Relaxed structures from a DFT study of these cases:
- (cyclopentadienyl)tris(dimethylamido)hafnium adsorbed on a full inhibitor layer of butylphosphonic acid (bound by BuPO3H2 + OH* → PC4H10O3* + H2O; 3.4 per nm²) on amorphous SiO2 with 4.1 OH per nm²
- the reaction [C4H9O3P]H* + HfCp(NMe2)3 → [C4H9O3P]Hf(C5H5)(NMe2)2* + HNMe2 (HfCp(NMe2)3 = (cyclopentadienyl)tris(dimethylamido)hafnium) at a full inhibitor layer of butylphosphonic acid (bound by BuPO3H2 + OH* → PC4H10O3* + H2O; 3.4 per nm²) on amorphous SiO2 with 4.1 OH per nm²
- the reaction O-H* + HfCp(NMe2)3 → O-Hf(C5H5)(NMe2)2* + HNMe2 (HfCp(NMe2)3 = (cyclopentadienyl)tris(dimethylamido)hafnium) at a full inhibitor layer of butylphosphonic acid (bound by BuPO3H2 + OH* → PC4H10O3* + H2O; 3.4 per nm²) on amorphous SiO2 with 4.1 OH per nm²
- (cyclopentadienyl)tris(dimethylamido)hafnium adsorbed on a full inhibitor layer of butylphosphonic acid (bound by BuPO3H2 + OH* → PC4H10O3* + H2O; 3.4 per nm²), less one molecule per cell, on amorphous SiO2 with 4.1 OH per nm²
- the reaction O-H* + HfCp(NMe2)3 → O-Hf(C5H5)(NMe2)2* + HNMe2 (HfCp(NMe2)3 = (cyclopentadienyl)tris(dimethylamido)hafnium) at a full inhibitor layer of butylphosphonic acid (bound by BuPO3H2 + OH* → PC4H10O3* + H2O; 3.4 per nm²), less one molecule per cell, on amorphous SiO2 with 4.1 OH per nm²
- the reaction [C4H9O3P]H* + HfCp(NMe2)3 → [C4H9O3P]Hf(C5H5)(NMe2)2* + HNMe2 (HfCp(NMe2)3 = (cyclopentadienyl)tris(dimethylamido)hafnium) at a full inhibitor layer of butylphosphonic acid (bound by BuPO3H2 + OH* → PC4H10O3* + H2O; 3.4 per nm²), less one molecule per cell, on amorphous SiO2 with 4.1 OH per nm²

They can include metastable forms and reference structures, such as a clean host or a free molecule. Learned potentials proposed many of the starting structures, and made any amorphous part.

A slab (C27H71HfN3O68P4Si29), relaxed in r2SCAN+rVV10 with the first 34 atoms held:
203
Lattice="12.0481 0 0 -0.1842 12.0409 0 0 0 32.5" pbc="T T F"
H 6.495 8.504 6
H 1.397 2.37 6.221
H 5.891 4.253 6.189
H 11.44 11.547 6.236
O 0.269 11.591 6.618
O 0.771 2.226 6.933
O 8.161 3.645 7.092
H 10.633 4.226 7.212
Si 6.606 3.958 7.436
Si 6.571 8.685 7.449
Si 0.771 0.764 7.654
O 7.192 10.182 7.744
H 2.94 4.14 7.884
Si 9.444 3.98 8.027
O 5.941 2.668 8.148
O 7.549 7.546 8.092
O 5.076 8.57 8.086
O 2.237 0.405 8.21
O 6.488 5.182 8.481
O 9.145 0.083 8.704
O 11.695 0.874 8.784
O 9.067 5.368 8.81
O 3.884 10.753 8.875
O 9.703 2.679 8.951
Si 7.654 6.183 8.968
Si 7.948 10.878 9.001
Si 3.326 0.06 9.347
Si 10.2 1.178 9.301
Si 4.285 9.267 9.312
O 8.806 9.659 9.647
O 2.968 8.441 9.835
O 6.863 11.426 10.101
O 5.329 9.28 10.562
O 2.308 11.819 10.685
Si 3.002 4.297 9.327
O 2.983 5.89 9.483
O 4.466 1.165 9.656
Si 5.355 2.517 9.666
O 4.371 3.748 9.985
O 1.781 3.582 10.119
O 7.338 6.441 10.53
Si 2.845 7.03 10.588
O 6.506 2.611 10.814
O 10.336 1.118 10.903
Si 9.191 9.487 11.221
O 1.399 6.828 11.308
O 11.699 3.318 11.52
O 10.661 10.042 11.524
Si 1.268 3.319 11.634
O 4.137 7.027 11.584
O 9.028 7.973 11.74
Si 7.091 11.509 11.705
O 8.995 3.2 11.766
Si 10.419 2.406 11.897
Si 4.99 8.387 11.917
Si 7.573 2.446 12.028
Si 7.693 7.076 11.967
Si 1.997 0.281 12.129
O 7.952 0.873 12.079
O 8.144 10.356 12.104
O 1.915 1.915 12.166
O 0.331 11.789 12.424
O 6.439 7.97 12.494
O 1.7 4.583 12.595
O 5.832 11.354 12.706
Si 1.169 6.122 12.756
O 4 9.246 12.855
Si 11.374 10.616 12.859
O 8.02 5.963 13.08
O 2.784 11.613 13.222
O 10.705 1.884 13.381
O 11.717 6.074 13.396
O 0.141 9.339 13.431
O 7.04 2.792 13.519
O 1.918 7.19 13.752
Si 3.381 10.273 13.937
O 10.278 11.314 13.856
H 7.916 10.293 14.219
H 2.459 2.401 14.382
Si 1.107 8.485 14.413
Si 5.944 11.341 14.359
Si 10.274 0.785 14.469
Si 8.479 5.751 14.612
O 8.972 4.238 14.804
O 7.177 10.405 14.829
O 6.209 0.795 14.927
O 8.767 1.146 14.919
Si 7.346 1.946 14.898
Si 11.316 6.436 14.943
H 4.131 6.578 14.851
O 5.014 6.973 14.852
O 2.285 9.494 14.859
O 4.563 10.73 14.926
H 2.394 4.884 15.042
O 9.732 6.731 15.015
H 1.852 0.113 15.09
H 1.069 2.87 15.333
C 2.155 2.751 15.37
H 3.892 4.034 15.431
O 0.111 7.735 15.461
C 2.824 4.086 15.65
O 7.26 6.19 15.607
O 11.29 0.994 15.713
H 9.295 4.063 15.732
O 11.775 5.174 15.891
C 1.846 0.351 16.155
O 7.14 2.851 16.228
P 5.857 6.626 16.159
H 3.616 1.517 16.334
H 6.681 8.83 16.334
C 2.539 1.686 16.391
O 11.692 10.667 16.463
H 2.212 11.578 16.637
P 0.154 0.069 16.664
H 2.715 4.374 16.698
H 4.179 8.933 16.66
O 5.195 5.61 17.003
C 6.15 8.158 17.014
H 8.475 10.748 17.079
O 9.904 4.107 17.218
H 4.975 4.012 17.321
P 11.308 4.58 17.292
H 2.352 2.042 17.408
C 4.854 8.813 17.509
H 5.813 10.754 17.544
O 5.029 3.053 17.576
O 0.292 3.459 17.645
H 9.251 0.246 17.734
H -0.018 2.525 17.729
P 6.531 2.605 17.704
H 1.533 6.354 17.704
H 6.826 7.921 17.843
H 10.658 10.531 17.841
H 9.456 8.652 17.891
C 8.801 11.263 17.99
O 11.933 0.648 18.055
H 7.197 4.81 18.147
H 10.976 6.728 18.105
C 5.107 10.179 18.15
H 4.181 10.76 18.135
O 6.681 1.222 18.178
H 4.354 8.15 18.222
C 11.592 5.897 18.465
N 9.959 10.576 18.603
C 7.297 3.874 18.703
C 1.003 6.34 18.663
H 7.968 11.302 18.688
H 8.361 3.669 18.777
C 9.633 9.161 18.847
H 2.134 11.126 18.752
H 10.003 2.423 18.876
H 3.782 5.972 19.025
H 0.992 7.379 19.012
H 0.674 10.252 19.219
H 1.825 4.458 19.32
H 11.154 5.573 19.415
H 10.454 8.681 19.38
H 8.734 9.074 19.455
C 5.611 10.094 19.584
C 1.544 10.809 19.621
C 1.768 5.491 19.675
H 6.519 9.488 19.661
H 8.907 5.73 19.846
C 10.216 2.104 19.884
C 3.172 6.019 19.93
H 3 1.072 20.002
H 5.563 3.898 20.003
H 5.838 11.089 19.97
C 6.648 4.001 20.085
Hf 11.188 11.926 20.142
H 6.487 6.141 20.168
H 4.862 9.634 20.236
H 2.128 10.066 20.186
H 0.205 2.918 20.26
H 3.145 7.06 20.268
H 8.394 0.935 20.386
N 1.126 11.93 20.432
C 11.396 2.362 20.612
H 1.2 5.471 20.613
C 9.372 1.291 20.681
H 6.998 3.182 20.721
C 6.973 5.342 20.742
H 3.679 5.436 20.702
C 8.468 5.619 20.84
C 2.42 0.699 20.86
H 8.99 4.797 21.34
H 8.784 10.439 21.258
H 2.067 1.557 21.432
H 8.668 6.537 21.397
N 10.886 10.324 21.428
H 3.116 0.13 21.495
H 6.525 5.365 21.741
H 9.393 8.844 21.725
C 9.558 9.927 21.839
C 10.031 1.063 21.912
C 11.284 1.711 21.865
H 0.819 10.004 22.04
H 11.841 8.551 22.091
C 11.862 9.643 22.249
H -0.02 1.697 22.647
H 9.657 0.473 22.734
H 9.376 10.159 22.902
H 11.667 9.804 23.323

A slab (C25H64HfN2O68P4Si29), relaxed in r2SCAN+rVV10 with the first 34 atoms held:
193
Lattice="12.0481 0 0 -0.1842 12.0409 0 0 0 32.5" pbc="T T F"
H 6.495 8.504 6
H 1.397 2.37 6.221
H 5.891 4.253 6.189
H 11.44 11.547 6.236
O 0.269 11.591 6.618
O 0.771 2.226 6.933
O 8.161 3.645 7.092
H 10.633 4.226 7.212
Si 6.606 3.958 7.436
Si 6.571 8.685 7.449
Si 0.771 0.764 7.654
O 7.192 10.182 7.744
H 2.94 4.14 7.884
Si 9.444 3.98 8.027
O 5.941 2.668 8.148
O 7.549 7.546 8.092
O 5.076 8.57 8.086
O 2.237 0.405 8.21
O 6.488 5.182 8.481
O 9.145 0.083 8.704
O 11.695 0.874 8.784
O 9.067 5.368 8.81
O 3.884 10.753 8.875
O 9.703 2.679 8.951
Si 7.654 6.183 8.968
Si 7.948 10.878 9.001
Si 3.326 0.06 9.347
Si 10.2 1.178 9.301
Si 4.285 9.267 9.312
O 8.806 9.659 9.647
O 2.968 8.441 9.835
O 6.863 11.426 10.101
O 5.329 9.28 10.562
O 2.308 11.819 10.685
Si 2.999 4.301 9.325
O 2.988 5.893 9.484
O 4.468 1.164 9.657
Si 5.352 2.52 9.664
O 4.362 3.745 9.986
O 1.77 3.597 10.112
O 7.335 6.445 10.529
Si 2.848 7.032 10.589
O 6.509 2.629 10.804
O 10.325 1.105 10.903
Si 9.183 9.487 11.223
O 1.399 6.836 11.303
O 11.699 3.295 11.522
O 10.655 10.045 11.516
Si 1.267 3.321 11.628
O 4.135 7.032 11.59
O 9.02 7.975 11.747
Si 7.085 11.506 11.706
O 9.004 3.194 11.764
Si 10.418 2.39 11.899
Si 4.985 8.395 11.922
Si 7.572 2.458 12.018
Si 7.686 7.072 11.972
Si 1.994 0.297 12.124
O 7.926 0.88 12.073
O 8.157 10.372 12.11
O 1.942 1.931 12.155
O 0.307 11.838 12.37
O 6.435 7.976 12.497
O 1.675 4.587 12.592
Si 1.152 6.125 12.744
O 5.83 11.32 12.705
O 3.98 9.261 12.845
Si 11.4 10.632 12.821
O 8.007 5.945 13.073
O 2.732 11.621 13.255
O 10.702 1.855 13.383
O 11.693 6.129 13.362
O 0.231 9.379 13.351
O 7.053 2.823 13.508
O 1.925 7.165 13.755
Si 3.37 10.283 13.938
O 10.352 11.285 13.906
H 7.905 10.279 14.297
Si 1.131 8.484 14.361
Si 5.93 11.333 14.363
Si 10.237 0.764 14.461
H 2.101 2.05 14.461
Si 8.461 5.782 14.618
O 8.714 1.084 14.85
H 4.077 6.546 14.78
O 4.974 6.909 14.789
O 6.16 0.811 14.867
Si 7.32 1.933 14.864
O 8.995 4.29 14.879
H 2.425 4.522 14.923
Si 11.276 6.513 14.905
O 2.287 9.487 14.866
O 7.145 10.401 14.875
O 4.545 10.733 14.929
O 9.694 6.811 14.958
H 3.865 3.567 15.286
O 0.062 7.836 15.395
H 1.354 11.759 15.441
C 2 2.471 15.463
H 0.945 2.721 15.587
C 2.826 3.742 15.57
O 7.227 6.222 15.585
O 11.168 1.03 15.764
H 9.296 4.179 15.821
O 11.761 5.287 15.868
P 5.783 6.54 16.115
O 7.154 2.82 16.204
H 3.463 1.131 16.299
C 1.568 0.147 16.446
H 6.569 8.738 16.445
C 2.424 1.417 16.48
H 2.816 4.12 16.593
H 4.057 8.856 16.562
O 5.147 5.443 16.87
P 11.927 0.371 16.972
C 5.981 8.041 17.05
H 1.799 11.42 17.106
H 4.952 3.843 17.248
O 9.916 4.451 17.373
P 11.343 4.861 17.358
O 11.076 11.121 17.409
H 2.403 1.841 17.488
O 5.017 2.891 17.523
C 4.652 8.684 17.46
H 9.088 9.867 17.567
P 6.525 2.464 17.653
H 1.786 6.057 17.655
H 5.659 10.585 17.705
O 0.316 3.762 17.752
H 0.007 2.814 17.93
H 11.313 7.156 17.925
H 6.587 7.774 17.922
O 6.694 1.052 18.024
H 4.083 7.992 18.09
H 3.965 10.63 18.089
O 11.817 1.301 18.175
H 7.178 4.645 18.204
C 4.864 10.013 18.192
H 9.137 8.234 18.252
C 11.78 6.27 18.369
C 1.256 6.442 18.534
C 8.983 9.301 18.492
H 1.487 7.508 18.578
C 7.283 3.682 18.715
H 8.351 3.478 18.758
H 7.941 9.403 18.833
H 0.399 9.413 18.894
H 3.844 5.582 19.114
H 2.071 9.935 19.204
H 11.302 6.126 19.343
N 9.918 9.752 19.498
H 10.096 2.621 19.586
Hf 10.814 11.606 19.55
H 8.13 0.795 19.705
H 1.551 4.69 19.74
C 1.081 9.784 19.661
C 5.182 9.846 19.672
C 1.787 5.756 19.79
H 6.017 9.158 19.833
H 5.556 3.713 20.013
C 3.285 5.947 19.98
C 6.645 3.745 20.105
H 9.064 5.245 20.094
H 3.533 7.003 20.114
H 5.453 10.804 20.121
H 4.322 9.445 20.216
N 0.577 11.017 20.249
C 9.003 0.839 20.347
C 10.034 1.803 20.288
H 6.66 5.883 20.311
H 10.099 7.87 20.426
H 1.194 8.998 20.424
H 6.941 2.863 20.681
H 1.25 6.156 20.658
C 9.848 8.914 20.671
H 2.488 11.729 20.783
C 7.045 5.013 20.857
H 3.642 5.412 20.862
C 8.55 5.154 21.054
H 8.839 8.894 21.121
C 11.015 1.467 21.243
C 1.513 11.506 21.238
H 11.93 2.011 21.422
H 10.549 9.252 21.439
C 9.147 11.967 21.384
H 8.96 4.281 21.569
H 8.789 6.04 21.645
H 1.335 0.373 21.713
H 8.557 11.113 21.678
H 6.546 5.016 21.831
C 10.572 0.307 21.932
H 1.689 10.754 22.022
H 10.917 11.839 22.724
